Relaxed structures from a DFT study of the Si vacancy at the Frank partial of interstitial type in Si (Fd-3m)

They can include metastable forms and reference structures, such as a clean host or a free molecule. Learned potentials proposed many of the starting structures, and made any amorphous part.

The defect in the dipole's cell (Si623, charge +1), relaxed in r2SCAN:
623
Lattice="20.0514 -20.3168 -0.0005 20.2121 20.3168 -0.0013 0 0 15.3992" pbc="T T T"
Si 25.359 -12.377 0.023
Si 18.64 -9.776 0.018
Si 14.116 -9.178 0.002
Si 20.89 -9.017 0.039
Si 14.135 -6.783 0.041
Si 32.331 -3.711 0.038
Si 25.562 6.784 0.029
Si 18.795 9.023 0.042
Si 21.045 9.767 0.016
Si 14.333 12.415 0.032
Si 16.606 12.992 0.016
Si 25.383 -10.028 0.058
Si 27.672 -9.487 0.101
Si 27.685 -7.093 0.114
Si 20.923 -6.662 0.076
Si 29.957 -6.495 0.123
Si 23.205 -5.965 0.096
Si 16.369 -5.904 0.065
Si 23.255 -3.588 0.132
Si 16.384 -3.522 0.115
Si 11.8 -2.819 0.118
Si 18.663 -2.739 0.124
Si 21.038 2.751 0.12
Si 27.902 2.838 0.09
Si 23.318 3.53 0.105
Si 16.45 3.606 0.136
Si 23.328 5.911 0.058
Si 16.491 5.983 0.098
Si 9.773 6.569 0.131
Si 18.771 6.671 0.076
Si 12.038 7.151 0.118
Si 12.035 9.536 0.101
Si 14.32 10.068 0.062
Si 30.006 -4.077 0.168
Si 25.545 -2.87 0.157
Si 18.715 -0.366 0.186
Si 20.994 0.378 0.182
Si 14.162 2.896 0.165
Si 9.754 4.168 0.177
Si 25.539 -0.45 0.256
Si 14.174 0.473 0.276
Si 11.911 -0.297 0.426
Si 27.805 0.341 0.37
Si 31.934 1.428 1.162
Si 8.295 -1.342 1.475
Si 6.007 -1.137 1.607
Si 19.696 -19.154 1.747
Si 5.94 1.126 1.665
Si 37.74 1.944 1.739
Si 3.827 1.958 1.748
Si 22.087 18.345 1.742
Si 17.554 -16.032 1.836
Si 6.383 -4.773 1.841
Si 8.501 -3.64 1.837
Si 35.791 -1.841 1.819
Si 31.293 3.625 1.781
Si 33.326 4.825 1.827
Si 22.129 16.004 1.842
Si 19.94 19.155 1.774
Si 24.111 -16.059 1.876
Si 19.744 -15.216 1.858
Si 13.093 -13.18 1.876
Si 26.44 -13.243 1.946
Si 19.744 -12.885 1.897
Si 15.269 -12.233 1.89
Si 21.981 -12.144 1.921
Si 15.279 -9.877 1.925
Si 10.81 -9.586 1.885
Si 17.502 -9.022 1.946
Si 10.858 -7.204 1.885
Si 33.339 -4.716 1.916
Si 35.6 -4.163 1.911
Si 6.357 4.745 1.902
Si 28.842 7.196 1.868
Si 22.193 9.029 1.943
Si 28.89 9.579 1.881
Si 24.421 9.885 1.918
Si 17.701 12.161 1.928
Si 24.429 12.243 1.886
Si 19.939 12.88 1.9
Si 26.613 13.217 1.863
Si 19.935 15.21 1.86
Si 28.742 -10.424 2.028
Si 22.012 -9.806 1.96
Si 24.291 -9.167 1.984
Si 31.005 -7.469 2.034
Si 24.325 -6.8 2.015
Si 17.523 -6.659 1.986
Si 26.611 -6.165 2.04
Si 12.979 -6.039 1.968
Si 19.784 -5.882 2.004
Si 12.968 -3.6 2.034
Si 19.819 -3.517 2.044
Si 15.228 -2.739 2.047
Si 33.842 -0.592 2.016
Si 24.477 2.75 2.036
Si 19.883 3.53 2.041
Si 26.738 3.61 2.014
Si 19.913 5.894 2.003
Si 26.718 6.044 1.956
Si 13.104 6.213 2.045
Si 22.176 6.667 1.98
Si 15.384 6.832 2.02
Si 8.693 7.508 2.04
Si 15.406 9.197 1.988
Si 17.681 9.824 1.963
Si 10.956 10.463 2.027
Si 13.257 13.273 1.955
Si 26.668 -3.75 2.07
Si 28.955 -3.07 2.108
Si 22.109 -2.784 2.059
Si 22.141 -0.407 2.113
Si 17.572 0.422 2.118
Si 17.594 2.799 2.063
Si 10.787 3.159 2.137
Si 13.068 3.803 2.081
Si 15.303 -0.342 2.173
Si 24.414 0.355 2.159
Si 28.959 -0.601 2.316
Si 10.872 0.719 2.426
Si 31.094 0.212 3.102
Si 8.818 -0.068 3.338
Si 34.602 1.526 3.362
Si 5.029 -1.929 3.554
Si 7.143 1.598 3.584
Si 34.476 3.934 3.632
Si 20.72 -18.346 3.68
Si 32.57 -1.54 3.71
Si 2.872 -1.159 3.662
Si 36.918 -1.173 3.716
Si 36.829 1.13 3.695
Si 2.814 1.156 3.668
Si 30.021 4.112 3.736
Si 18.984 18.317 3.718
Si 20.823 -16.005 3.779
Si 16.399 -15.347 3.75
Si 23.041 -15.262 3.803
Si 16.396 -12.993 3.8
Si 23.074 -12.946 3.842
Si 18.613 -12.145 3.824
Si 11.952 -10.242 3.815
Si 14.115 -9.175 3.85
Si 9.708 -6.548 3.799
Si 5.179 -4.219 3.756
Si 9.726 -4.154 3.786
Si 32.28 -3.837 3.818
Si 7.437 3.884 3.824
Si 29.998 6.516 3.767
Si 32.117 7.71 3.792
Si 25.578 9.177 3.845
Si 27.741 10.24 3.805
Si 21.049 12.109 3.83
Si 27.785 12.606 3.791
Si 23.262 12.916 3.809
Si 16.613 12.976 3.845
Si 23.224 15.238 3.772
Si 16.641 15.295 3.809
Si 18.874 15.987 3.793
Si 25.355 -12.384 3.871
Si 25.376 -10.037 3.906
Si 18.635 -9.791 3.864
Si 27.662 -9.501 3.948
Si 20.887 -9.024 3.886
Si 14.135 -6.781 3.89
Si 20.922 -6.667 3.923
Si 23.205 -5.969 3.942
Si 16.369 -5.904 3.914
Si 27.925 2.831 3.94
Si 23.327 5.911 3.907
Si 16.491 5.983 3.948
Si 18.77 6.671 3.925
Si 25.561 6.785 3.878
Si 18.794 9.023 3.89
Si 12.035 9.536 3.949
Si 21.044 9.768 3.866
Si 14.32 10.064 3.912
Si 14.336 12.41 3.88
Si 27.667 -7.113 3.961
Si 29.932 -6.521 3.97
Si 29.96 -4.112 4.005
Si 23.257 -3.591 3.978
Si 16.384 -3.522 3.964
Si 25.55 -2.879 4.001
Si 11.799 -2.817 3.969
Si 18.663 -2.739 3.972
Si 18.715 -0.366 4.034
Si 20.994 0.378 4.028
Si 21.039 2.751 3.968
Si 14.162 2.896 4.015
Si 23.318 3.531 3.952
Si 16.449 3.606 3.986
Si 9.752 4.168 4.027
Si 9.771 6.568 3.98
Si 12.037 7.15 3.966
Si 25.585 -0.461 4.088
Si 14.171 0.473 4.126
Si 27.869 0.323 4.205
Si 11.908 -0.296 4.277
Si 31.489 1.364 5.215
Si 8.293 -1.339 5.327
Si 6.005 -1.137 5.457
Si 5.936 1.126 5.513
Si 33.764 1.124 5.451
Si 19.736 -19.152 5.617
Si 35.856 -1.955 5.622
Si 3.823 1.957 5.595
Si 37.802 1.973 5.629
Si 33.35 4.685 5.602
Si 22.098 18.345 5.607
Si 19.953 19.154 5.64
Si 24.109 -16.06 5.726
Si 17.547 -16.008 5.683
Si 19.742 -15.21 5.705
Si 13.107 -13.281 5.671
Si 19.747 -12.88 5.746
Si 15.264 -12.259 5.724
Si 10.806 -9.581 5.734
Si 10.856 -7.2 5.735
Si 6.383 -4.772 5.69
Si 35.638 -4.252 5.749
Si 8.501 -3.638 5.688
Si 33.741 -1.124 5.662
Si 31.212 3.632 5.667
Si 28.848 7.187 5.705
Si 28.891 9.574 5.723
Si 24.429 12.242 5.737
Si 26.613 13.218 5.711
Si 19.942 15.201 5.723
Si 22.133 16.003 5.695
Si 26.436 -13.246 5.795
Si 21.982 -12.146 5.769
Si 15.275 -9.896 5.764
Si 22.008 -9.81 5.809
Si 24.284 -9.178 5.832
Si 17.5 -9.03 5.791
Si 17.521 -6.665 5.832
Si 12.978 -6.038 5.817
Si 33.338 -4.716 5.757
Si 6.355 4.743 5.753
Si 26.72 6.044 5.803
Si 22.175 6.668 5.829
Si 22.192 9.029 5.793
Si 15.405 9.195 5.838
Si 17.681 9.825 5.811
Si 24.421 9.885 5.768
Si 17.702 12.162 5.774
Si 19.942 12.873 5.757
Si 13.253 13.272 5.802
Si 28.737 -10.43 5.877
Si 31 -7.477 5.882
Si 24.31 -6.814 5.865
Si 26.591 -6.193 5.89
Si 19.784 -5.884 5.851
Si 26.636 -3.786 5.921
Si 12.968 -3.6 5.883
Si 19.82 -3.519 5.891
Si 22.111 -2.785 5.905
Si 15.229 -2.739 5.896
Si 22.152 -0.408 5.95
Si 17.594 2.8 5.913
Si 24.481 2.75 5.878
Si 19.883 3.53 5.89
Si 26.742 3.61 5.855
Si 13.066 3.803 5.931
Si 19.912 5.894 5.852
Si 13.102 6.212 5.895
Si 15.384 6.831 5.871
Si 8.69 7.504 5.889
Si 10.953 10.456 5.876
Si 28.915 -3.135 5.968
Si 15.304 -0.342 6.022
Si 17.573 0.422 5.967
Si 24.431 0.353 5.987
Si 10.785 3.159 5.987
Si 28.836 -0.697 6.226
Si 10.864 0.719 6.279
Si 30.899 0.088 7.081
Si 8.806 -0.064 7.194
Si 5.037 -1.93 7.41
Si 7.121 1.597 7.444
Si 34.691 1.938 7.407
Si 20.749 -18.345 7.549
Si 2.884 -1.159 7.522
Si 36.844 -1.157 7.55
Si 2.836 1.156 7.53
Si 36.826 1.154 7.549
Si 20.82 -16.003 7.63
Si 16.465 -15.233 7.615
Si 11.965 -10.268 7.642
Si 9.707 -6.547 7.649
Si 5.182 -4.221 7.608
Si 9.725 -4.154 7.637
Si 32.518 -1.592 7.55
Si 29.969 4.151 7.604
Si 34.513 4.224 7.577
Si 29.99 6.54 7.625
Si 32.139 7.672 7.604
Si 27.785 12.605 7.639
Si 23.226 15.237 7.625
Si 18.866 16.003 7.642
Si 18.932 18.343 7.564
Si 23.038 -15.264 7.653
Si 16.429 -12.913 7.654
Si 23.071 -12.949 7.693
Si 25.352 -12.39 7.721
Si 18.641 -12.104 7.675
Si 18.648 -9.763 7.715
Si 14.118 -9.183 7.692
Si 20.896 -9.011 7.737
Si 14.137 -6.786 7.735
Si 32.249 -3.883 7.685
Si 7.433 3.882 7.676
Si 25.562 6.785 7.726
Si 18.794 9.024 7.74
Si 25.578 9.177 7.695
Si 21.045 9.766 7.719
Si 27.742 10.237 7.651
Si 21.051 12.105 7.685
Si 14.333 12.407 7.73
Si 23.263 12.916 7.66
Si 16.616 12.954 7.705
Si 16.649 15.266 7.674
Si 25.368 -10.045 7.756
Si 27.654 -9.516 7.799
Si 27.651 -7.133 7.813
Si 20.924 -6.659 7.774
Si 29.916 -6.552 7.822
Si 23.203 -5.968 7.794
Si 16.371 -5.907 7.761
Si 23.25 -3.592 7.829
Si 16.386 -3.524 7.812
Si 11.799 -2.818 7.819
Si 18.666 -2.74 7.82
Si 21.04 2.751 7.816
Si 27.897 2.826 7.794
Si 23.319 3.53 7.798
Si 16.449 3.607 7.836
Si 23.328 5.911 7.755
Si 16.49 5.985 7.8
Si 9.768 6.565 7.83
Si 18.77 6.672 7.775
Si 12.035 7.147 7.817
Si 12.032 9.532 7.799
Si 14.318 10.062 7.762
Si 29.933 -4.156 7.863
Si 25.537 -2.883 7.853
Si 18.721 -0.367 7.879
Si 21.003 0.378 7.871
Si 14.162 2.897 7.865
Si 9.749 4.164 7.878
Si 25.531 -0.462 7.953
Si 14.172 0.473 7.974
Si 11.909 -0.297 8.125
Si 27.789 0.311 8.076
Si 31.395 1.358 9.087
Si 8.292 -1.34 9.18
Si 6.004 -1.137 9.316
Si 33.675 1.156 9.294
Si 5.919 1.125 9.383
Si 19.744 -19.148 9.478
Si 17.556 -15.994 9.54
Si 13.079 -13.213 9.55
Si 6.383 -4.774 9.543
Si 8.5 -3.639 9.539
Si 35.834 -1.95 9.473
Si 33.727 -1.101 9.47
Si 3.8 1.955 9.477
Si 37.817 1.982 9.479
Si 31.189 3.645 9.507
Si 33.303 4.781 9.508
Si 22.132 16.005 9.545
Si 22.083 18.346 9.454
Si 19.934 19.157 9.484
Si 24.103 -16.062 9.579
Si 19.75 -15.205 9.562
Si 26.433 -13.248 9.648
Si 19.75 -12.874 9.599
Si 15.263 -12.238 9.581
Si 21.984 -12.144 9.622
Si 15.273 -9.881 9.62
Si 10.818 -9.6 9.571
Si 17.501 -9.022 9.644
Si 10.862 -7.214 9.577
Si 33.329 -4.732 9.615
Si 35.626 -4.25 9.59
Si 6.351 4.742 9.604
Si 28.841 7.205 9.56
Si 22.193 9.028 9.646
Si 28.889 9.582 9.575
Si 24.422 9.885 9.619
Si 17.703 12.154 9.633
Si 24.429 12.243 9.589
Si 19.939 12.88 9.607
Si 26.615 13.214 9.563
Si 19.938 15.211 9.57
Si 28.734 -10.434 9.729
Si 22.007 -9.808 9.66
Si 24.283 -9.18 9.684
Si 30.996 -7.485 9.736
Si 24.306 -6.817 9.717
Si 17.521 -6.66 9.684
Si 26.586 -6.199 9.741
Si 12.981 -6.044 9.664
Si 19.784 -5.882 9.703
Si 12.97 -3.604 9.731
Si 19.818 -3.518 9.743
Si 15.23 -2.741 9.744
Si 24.469 2.75 9.731
Si 19.884 3.531 9.739
Si 26.727 3.609 9.708
Si 19.913 5.896 9.703
Si 26.718 6.045 9.652
Si 13.103 6.213 9.746
Si 22.177 6.667 9.68
Si 15.383 6.836 9.723
Si 8.688 7.5 9.741
Si 15.403 9.203 9.694
Si 17.682 9.819 9.666
Si 10.951 10.45 9.728
Si 13.25 13.261 9.659
Si 26.623 -3.793 9.772
Si 28.901 -3.151 9.818
Si 22.108 -2.785 9.759
Si 22.134 -0.408 9.809
Si 17.576 0.421 9.813
Si 17.595 2.799 9.761
Si 10.787 3.159 9.837
Si 13.068 3.804 9.781
Si 15.306 -0.343 9.869
Si 24.402 0.354 9.853
Si 28.803 -0.716 10.071
Si 10.874 0.719 10.126
Si 30.855 0.075 10.942
Si 8.821 -0.066 11.04
Si 34.653 1.964 11.232
Si 5.021 -1.928 11.261
Si 7.145 1.598 11.287
Si 20.674 -18.349 11.45
Si 32.518 -1.565 11.394
Si 2.862 -1.156 11.374
Si 36.828 -1.139 11.395
Si 2.78 1.158 11.41
Si 36.788 1.173 11.383
Si 29.957 4.166 11.448
Si 34.505 4.247 11.431
Si 18.916 18.355 11.413
Si 20.812 -16.007 11.488
Si 23.034 -15.266 11.507
Si 16.462 -15.227 11.468
Si 23.068 -12.95 11.547
Si 16.428 -12.907 11.507
Si 18.64 -12.101 11.528
Si 11.957 -10.244 11.508
Si 14.117 -9.175 11.549
Si 9.713 -6.556 11.494
Si 5.176 -4.219 11.459
Si 9.73 -4.16 11.483
Si 32.256 -3.86 11.536
Si 7.437 3.886 11.525
Si 29.984 6.554 11.477
Si 32.121 7.707 11.482
Si 25.581 9.177 11.545
Si 27.745 10.236 11.507
Si 21.047 12.111 11.536
Si 27.788 12.603 11.491
Si 23.261 12.919 11.512
Si 23.219 15.241 11.479
Si 16.644 15.276 11.517
Si 18.86 16.013 11.488
Si 25.35 -12.389 11.574
Si 25.369 -10.044 11.608
Si 18.649 -9.76 11.567
Si 20.897 -9.009 11.589
Si 14.136 -6.782 11.589
Si 20.925 -6.657 11.626
Si 23.204 -5.966 11.646
Si 16.37 -5.904 11.614
Si 27.893 2.829 11.639
Si 23.328 5.911 11.607
Si 16.491 5.984 11.648
Si 18.771 6.673 11.628
Si 25.563 6.785 11.577
Si 18.793 9.026 11.596
Si 21.044 9.77 11.569
Si 14.317 10.075 11.62
Si 14.329 12.426 11.596
Si 16.614 12.964 11.556
Si 27.656 -9.512 11.651
Si 27.654 -7.127 11.664
Si 29.92 -6.544 11.674
Si 29.941 -4.145 11.715
Si 23.251 -3.59 11.683
Si 16.385 -3.522 11.664
Si 25.539 -2.879 11.707
Si 11.801 -2.821 11.667
Si 18.664 -2.739 11.672
Si 18.713 -0.366 11.733
Si 20.991 0.379 11.728
Si 21.036 2.752 11.668
Si 14.163 2.896 11.714
Si 23.315 3.531 11.653
Si 16.451 3.606 11.685
Si 9.752 4.168 11.727
Si 9.771 6.568 11.682
Si 12.037 7.15 11.668
Si 12.034 9.536 11.652
Si 25.531 -0.458 11.808
Si 14.176 0.472 11.824
Si 27.794 0.313 11.931
Si 11.913 -0.298 11.974
Si 31.373 1.354 12.898
Si 8.299 -1.343 13.023
Si 33.649 1.207 13.133
Si 6.012 -1.138 13.157
Si 5.945 1.125 13.217
Si 35.822 -1.926 13.324
Si 33.723 -1.05 13.33
Si 3.834 1.958 13.305
Si 31.18 3.641 13.341
Si 22.062 18.356 13.307
Si 19.906 19.167 13.341
Si 19.601 -19.142 13.378
Si 24.112 -16.058 13.428
Si 17.527 -16.014 13.397
Si 19.73 -15.219 13.415
Si 13.078 -13.22 13.408
Si 15.258 -12.243 13.435
Si 10.811 -9.586 13.433
Si 10.858 -7.205 13.434
Si 6.385 -4.774 13.39
Si 35.632 -4.227 13.434
Si 8.504 -3.643 13.385
Si 37.614 1.962 13.414
Si 33.297 4.769 13.368
Si 28.846 7.195 13.424
Si 28.891 9.578 13.433
Si 24.431 12.242 13.437
Si 26.615 13.216 13.411
Si 19.923 15.22 13.424
Si 22.119 16.012 13.397
Si 26.439 -13.242 13.498
Si 19.739 -12.884 13.452
Si 21.976 -12.148 13.474
Si 15.273 -9.884 13.474
Si 22.007 -9.81 13.511
Si 24.285 -9.175 13.535
Si 17.5 -9.024 13.495
Si 17.52 -6.661 13.536
Si 12.98 -6.041 13.517
Si 33.333 -4.663 13.49
Si 6.358 4.746 13.454
Si 26.719 6.046 13.504
Si 22.177 6.666 13.529
Si 22.194 9.028 13.493
Si 15.406 9.198 13.54
Si 17.679 9.832 13.52
Si 24.423 9.884 13.468
Si 17.697 12.172 13.49
Si 19.935 12.888 13.458
Si 13.25 13.311 13.523
Si 28.742 -10.423 13.58
Si 31.006 -7.468 13.588
Si 24.314 -6.81 13.568
Si 26.596 -6.184 13.592
Si 19.783 -5.882 13.554
Si 26.641 -3.776 13.625
Si 12.969 -3.602 13.583
Si 19.818 -3.518 13.594
Si 22.107 -2.784 13.61
Si 15.229 -2.74 13.596
Si 17.594 2.799 13.613
Si 24.471 2.752 13.583
Si 19.883 3.529 13.591
Si 26.731 3.613 13.559
Si 13.068 3.803 13.63
Si 19.913 5.893 13.553
Si 13.104 6.213 13.596
Si 15.385 6.832 13.571
Si 8.693 7.509 13.592
Si 10.958 10.463 13.58
Si 28.926 -3.124 13.673
Si 22.132 -0.407 13.661
Si 15.305 -0.342 13.722
Si 17.573 0.421 13.667
Si 24.401 0.357 13.706
Si 10.788 3.159 13.686
Si 28.846 -0.686 13.936
Si 10.874 0.718 13.975
Si 30.914 0.127 14.806
Si 8.82 -0.07 14.887
Si 5.034 -1.931 15.102
Si 7.146 1.597 15.136
Si 20.731 -18.348 15.243
Si 2.879 -1.158 15.21
Si 2.823 1.155 15.223
Si 20.823 -16.005 15.331
Si 16.425 -15.285 15.327
Si 9.709 -6.549 15.349
Si 5.18 -4.221 15.305
Si 9.727 -4.156 15.335
Si 36.792 -1.126 15.264
Si 36.462 1.166 15.335
Si 34.155 1.861 15.308
Si 29.988 4.126 15.316
Si 34.447 4.168 15.302
Si 29.992 6.525 15.34
Si 32.123 7.699 15.34
Si 27.786 12.606 15.341
Si 23.222 15.24 15.32
Si 18.844 16.026 15.345
Si 18.89 18.37 15.27
Si 23.041 -15.259 15.353
Si 16.401 -12.949 15.36
Si 23.077 -12.943 15.394
Si 18.619 -12.124 15.378
Si 11.955 -10.249 15.36
Si 32.668 -1.371 15.386
Si 7.439 3.884 15.374
Si 25.58 9.176 15.395
Si 27.742 10.24 15.357
Si 21.05 12.107 15.379
Si 23.262 12.917 15.357
Si 16.621 15.317 15.388
